Relaxed point defects in ZnHfN2 (P3m1)

Each is one defect in a periodic cell, named by the atoms that it adds and removes. Nearby atoms may have rearranged, and its site needn't be the most stable one. Unless it was free, the lattice is the bulk crystal's, which may come from another functional.

One N vacancy (Hf18N35Zn18, charge +3), loosely relaxed in r2SCAN:
71
Lattice="9.7379 0 0 4.869 8.4333 0 0 0 10.5617" pbc="T T T"
N 4.845 0.953 1.048
N 6.499 3.75 1.045
N 8.16 0.951 1.051
N 3.248 3.716 1.054
N 9.756 3.717 1.059
N 4.905 6.589 1.054
N 8.097 6.585 1.059
N 11.37 6.563 1.065
Hf 6.489 1.857 2.336
Hf 4.859 4.686 2.331
Hf 8.115 4.678 2.325
Hf 11.352 4.677 2.436
Hf 9.731 7.489 2.433
Hf 12.97 7.489 2.435
Hf 3.354 1.928 2.475
Hf 9.61 1.937 2.478
Hf 6.484 7.35 2.472
N 0.041 0.021 3.308
N 3.203 0.02 3.307
N 6.491 0.017 3.346
N 1.624 2.76 3.309
N 3.264 5.61 3.343
N 9.725 5.613 3.341
N 4.892 2.822 3.369
N 8.088 2.827 3.377
N 6.497 5.589 3.377
Zn 0.025 0.012 5.28
Zn 3.231 0.011 5.28
Zn 6.498 0.023 5.29
Zn 1.627 2.786 5.281
Zn 4.887 2.82 5.325
Zn 8.108 2.819 5.331
Zn 3.273 5.612 5.287
Zn 6.497 5.609 5.33
Zn 9.72 5.612 5.285
N 1.631 0.942 6.325
N 4.874 0.944 6.306
N 8.127 0.943 6.309
N 3.254 3.751 6.305
N 6.498 3.754 6.322
N 9.749 3.755 6.308
N 4.876 6.571 6.307
N 8.124 6.57 6.309
N 11.368 6.565 6.3
Hf 3.242 1.868 7.65
Hf 11.356 4.682 7.601
Hf 6.483 7.482 7.65
Hf 9.74 7.489 7.604
Hf 12.966 7.482 7.606
Hf 6.485 1.861 7.663
Hf 9.727 1.865 7.653
Hf 4.86 4.678 7.665
Hf 8.103 4.674 7.665
N 4.866 2.81 8.619
N 8.12 2.808 8.623
N 11.363 2.818 8.621
N 6.492 5.625 8.623
N 9.747 5.626 8.623
N 12.979 5.626 8.629
N 8.121 8.428 8.622
N 11.363 8.428 8.632
N 14.602 8.429 8.62
Zn 4.881 2.806 10.531
Zn 8.117 2.806 10.535
Zn 11.37 3.228 10.45
Zn 6.496 5.614 10.535
Zn 9.779 5.643 10.544
Zn 8.483 8.23 10.45
Zn 14.254 8.225 10.451
Zn 12.96 5.638 10.55
Zn 11.369 8.398 10.553

Zn in place of one Hf atom (Hf17N36Zn19, charge -2), loosely relaxed in r2SCAN:
72
Lattice="9.7379 0 0 4.869 8.4333 0 0 0 10.5617" pbc="T T T"
Zn 4.873 2.805 0.008
Zn 6.505 5.631 0.012
Zn 12.985 5.63 0.012
Zn 9.737 0.137 0.065
Zn 8.233 2.742 0.065
Zn 11.242 2.745 0.065
N 1.722 0.887 0.955
N 4.872 0.938 1.011
N 8.026 0.889 0.96
N 3.256 3.755 1.023
N 6.501 3.756 1.018
N 9.74 3.865 0.958
N 4.88 6.571 1.021
N 8.134 6.572 1.009
N 11.36 6.566 1.01
Hf 3.188 1.868 2.33
Hf 6.536 1.87 2.332
Hf 8.135 4.64 2.33
Hf 11.333 4.638 2.329
Hf 6.468 7.544 2.33
Hf 9.741 7.497 2.328
Hf 13 7.537 2.333
Hf 4.866 4.683 2.387
Zn 9.74 1.878 2.981
N 3.253 0.004 3.329
N 6.498 0.007 3.332
N 4.868 2.801 3.313
N 6.503 5.634 3.317
N 9.74 5.625 3.326
N 12.976 5.63 3.315
N 8.05 2.849 3.385
N 1.69 2.851 3.386
N 4.868 8.362 3.382
Zn 4.872 2.801 5.242
Zn 6.507 5.628 5.245
Zn 12.981 5.626 5.245
Zn 3.241 0.004 5.255
Zn 6.507 0.005 5.256
Zn 1.659 2.829 5.295
Zn 8.086 2.83 5.294
Zn 9.743 5.611 5.253
Zn 4.874 8.398 5.291
N 1.63 0.943 6.325
N 8.125 0.945 6.329
N 4.878 0.956 6.304
N 3.262 3.759 6.333
N 6.491 3.761 6.333
N 9.745 3.757 6.326
N 4.878 6.556 6.333
N 8.116 6.562 6.304
N 11.379 6.562 6.305
Hf 9.727 7.49 7.61
Hf 3.227 1.865 7.665
Hf 6.487 1.865 7.662
Hf 9.726 1.864 7.66
Hf 4.858 4.678 7.652
Hf 8.104 4.669 7.666
Hf 11.348 4.671 7.666
Hf 6.473 7.493 7.665
Hf 12.974 7.492 7.663
N 9.736 0.004 8.639
N 4.869 2.808 8.62
N 8.118 2.81 8.64
N 11.359 2.811 8.641
N 6.495 5.625 8.623
N 9.737 5.638 8.592
N 12.981 5.624 8.623
N 8.127 8.426 8.592
N 11.349 8.427 8.595
Zn 9.743 5.65 10.536
Zn 8.138 8.423 10.536
Zn 11.348 8.424 10.539
